Relaxed surfaces of NbPdB (Cmcm)

Miller indices refer to the conventional cell with roughly a = 3.4 Å, b = 14.3 Å, c = 3.2 Å. A slab's termination, or an adsorbate's site, needn't be the most stable one. Unless it was free, the lattice is the bulk crystal's, which may come from another functional.

A (010) slab (4 B, 4 Nb and 4 Pd atoms), relaxed in RPBE:
12
Lattice="3.1328 0 0 0 3.4096 0 0 0 27.6934" pbc="T T F"
Pd 2.35 0 7.285
Nb 0.783 1.705 8.925
B 2.35 0 9.799
B 0.783 0 10.643
Nb 2.35 1.705 11.505
Pd 0.783 0 13.064
Pd 2.35 1.705 14.629
Nb 0.783 0 16.188
B 2.35 1.705 17.051
B 0.783 1.705 17.895
Nb 2.35 0 18.769
Pd 0.783 1.705 20.408

A (010) slab with H added as an adsorbate (16 B, 1 H, 16 Nb and 16 Pd atoms), relaxed in RPBE with the first 32 atoms held:
49
Lattice="0 6.8192 0 -6.2655 -3.4096 0 0 0 27.6934" pbc="T T F"
Pd -3.916 0 6.035
Pd -0.783 0 6.035
Pd -3.916 3.41 6.035
Pd -0.783 3.41 6.035
Nb -5.482 -1.705 7.675
Nb -5.482 1.705 7.675
Nb -2.35 1.705 7.675
Nb -2.35 5.114 7.675
B -3.916 0 8.549
B -0.783 0 8.549
B -3.916 3.41 8.549
B -0.783 3.41 8.549
B -5.482 0 9.393
B -2.35 0 9.393
B -5.482 3.41 9.393
B -2.35 3.41 9.393
Nb -3.916 -1.705 10.255
Nb -3.916 1.705 10.255
Nb -0.783 1.705 10.255
Nb -0.783 5.114 10.255
Pd -5.482 0 11.814
Pd -2.35 0 11.814
Pd -5.482 3.41 11.814
Pd -2.35 3.41 11.814
Pd -3.916 -1.705 13.379
Pd -3.916 1.705 13.379
Pd -0.783 1.705 13.379
Pd -0.783 5.114 13.379
Nb -5.482 0 14.938
Nb -2.35 0 14.938
Nb -5.482 3.41 14.938
Nb -2.35 3.41 14.938
B -3.915 -1.712 15.799
B -3.915 1.712 15.799
B -0.784 1.698 15.799
B -0.784 5.122 15.799
B -5.482 -1.701 16.647
B -5.482 1.701 16.647
B -2.35 1.705 16.643
B -2.35 5.114 16.643
Nb -3.887 0 17.495
Nb -0.765 0 17.536
Nb -3.934 3.41 17.536
Nb -0.812 3.41 17.495
Pd -5.482 -1.545 19.176
Pd -5.482 1.545 19.176
Pd -2.35 1.705 19.165
H -5.482 3.41 19.173
Pd -2.35 5.114 19.165

A (010) slab with H added as an adsorbate (16 B, 1 H, 16 Nb and 16 Pd atoms), relaxed in RPBE with the first 32 atoms held:
49
Lattice="0 6.8192 0 -6.2655 -3.4096 0 0 0 27.6934" pbc="T T F"
Pd -3.916 0 6.035
Pd -0.783 0 6.035
Pd -3.916 3.41 6.035
Pd -0.783 3.41 6.035
Nb -5.482 -1.705 7.675
Nb -5.482 1.705 7.675
Nb -2.35 1.705 7.675
Nb -2.35 5.114 7.675
B -3.916 0 8.549
B -0.783 0 8.549
B -3.916 3.41 8.549
B -0.783 3.41 8.549
B -5.482 0 9.393
B -2.35 0 9.393
B -5.482 3.41 9.393
B -2.35 3.41 9.393
Nb -3.916 -1.705 10.255
Nb -3.916 1.705 10.255
Nb -0.783 1.705 10.255
Nb -0.783 5.114 10.255
Pd -5.482 0 11.814
Pd -2.35 0 11.814
Pd -5.482 3.41 11.814
Pd -2.35 3.41 11.814
Pd -3.916 -1.705 13.379
Pd -3.916 1.705 13.379
Pd -0.783 1.705 13.379
Pd -0.783 5.114 13.379
Nb -5.482 0 14.938
Nb -2.35 0 14.938
Nb -5.482 3.41 14.938
Nb -2.35 3.41 14.938
B -3.916 -1.719 15.81
B -3.916 1.706 15.787
B -0.781 1.71 15.797
B -0.785 5.119 15.797
B -5.483 1.706 16.638
B -2.349 1.706 16.638
B -5.48 -1.703 16.654
B -2.352 5.116 16.654
Nb -3.916 0.006 17.497
Nb -0.779 0.012 17.512
Nb -3.916 3.373 17.542
Nb -0.787 3.421 17.512
Pd -5.458 -1.717 19.147
Pd -2.374 5.102 19.147
Pd -5.513 1.658 19.164
Pd -2.319 1.658 19.164
H -3.916 4.108 19.563

A (010) slab with H added as an adsorbate (16 B, 1 H, 16 Nb and 16 Pd atoms), relaxed in RPBE with the first 32 atoms held:
49
Lattice="0 6.8192 0 -6.2655 -3.4096 0 0 0 27.6934" pbc="T T F"
Pd -3.916 0 6.035
Pd -0.783 0 6.035
Pd -3.916 3.41 6.035
Pd -0.783 3.41 6.035
Nb -5.482 -1.705 7.675
Nb -5.482 1.705 7.675
Nb -2.35 1.705 7.675
Nb -2.35 5.114 7.675
B -3.916 0 8.549
B -0.783 0 8.549
B -3.916 3.41 8.549
B -0.783 3.41 8.549
B -5.482 0 9.393
B -2.35 0 9.393
B -5.482 3.41 9.393
B -2.35 3.41 9.393
Nb -3.916 -1.705 10.255
Nb -3.916 1.705 10.255
Nb -0.783 1.705 10.255
Nb -0.783 5.114 10.255
Pd -5.482 0 11.814
Pd -2.35 0 11.814
Pd -5.482 3.41 11.814
Pd -2.35 3.41 11.814
Pd -3.916 -1.705 13.379
Pd -3.916 1.705 13.379
Pd -0.783 1.705 13.379
Pd -0.783 5.114 13.379
Nb -5.482 0 14.938
Nb -2.35 0 14.938
Nb -5.482 3.41 14.938
Nb -2.35 3.41 14.938
B -3.916 -1.705 15.778
B -3.916 1.705 15.814
B -0.784 1.705 15.794
B -0.782 5.114 15.794
B -5.486 -1.705 16.631
B -2.346 5.114 16.631
B -5.481 1.705 16.662
B -2.351 1.705 16.662
Nb -3.916 -0.032 17.508
Nb -0.783 0 17.514
Nb -3.916 3.442 17.508
Nb -0.783 3.41 17.514
Pd -5.365 1.705 19.141
Pd -2.467 1.705 19.141
Pd -5.502 -1.705 19.177
Pd -2.33 5.114 19.177
H -3.916 1.705 20.19

A (010) slab with H added as an adsorbate (16 B, 1 H, 16 Nb and 16 Pd atoms), relaxed in RPBE with the first 32 atoms held:
49
Lattice="0 6.8192 0 -6.2655 -3.4096 0 0 0 27.6934" pbc="T T F"
Pd -3.916 0 6.035
Pd -0.783 0 6.035
Pd -3.916 3.41 6.035
Pd -0.783 3.41 6.035
Nb -5.482 -1.705 7.675
Nb -5.482 1.705 7.675
Nb -2.35 1.705 7.675
Nb -2.35 5.114 7.675
B -3.916 0 8.549
B -0.783 0 8.549
B -3.916 3.41 8.549
B -0.783 3.41 8.549
B -5.482 0 9.393
B -2.35 0 9.393
B -5.482 3.41 9.393
B -2.35 3.41 9.393
Nb -3.916 -1.705 10.255
Nb -3.916 1.705 10.255
Nb -0.783 1.705 10.255
Nb -0.783 5.114 10.255
Pd -5.482 0 11.814
Pd -2.35 0 11.814
Pd -5.482 3.41 11.814
Pd -2.35 3.41 11.814
Pd -3.916 -1.705 13.379
Pd -3.916 1.705 13.379
Pd -0.783 1.705 13.379
Pd -0.783 5.114 13.379
Nb -5.482 0 14.938
Nb -2.35 0 14.938
Nb -5.482 3.41 14.938
Nb -2.35 3.41 14.938
B -3.916 -1.713 15.794
B -3.916 1.713 15.794
B -0.783 1.705 15.802
B -0.783 5.114 15.802
B -5.479 -1.708 16.646
B -5.479 1.708 16.646
B -2.352 1.708 16.646
B -2.352 5.111 16.646
Nb -3.916 0 17.488
Nb -0.799 0 17.521
Nb -3.916 3.41 17.537
Nb -0.767 3.41 17.521
Pd -5.473 -1.711 19.148
Pd -5.473 1.711 19.148
Pd -2.359 1.711 19.148
Pd -2.359 5.108 19.148
H -3.916 3.41 19.538
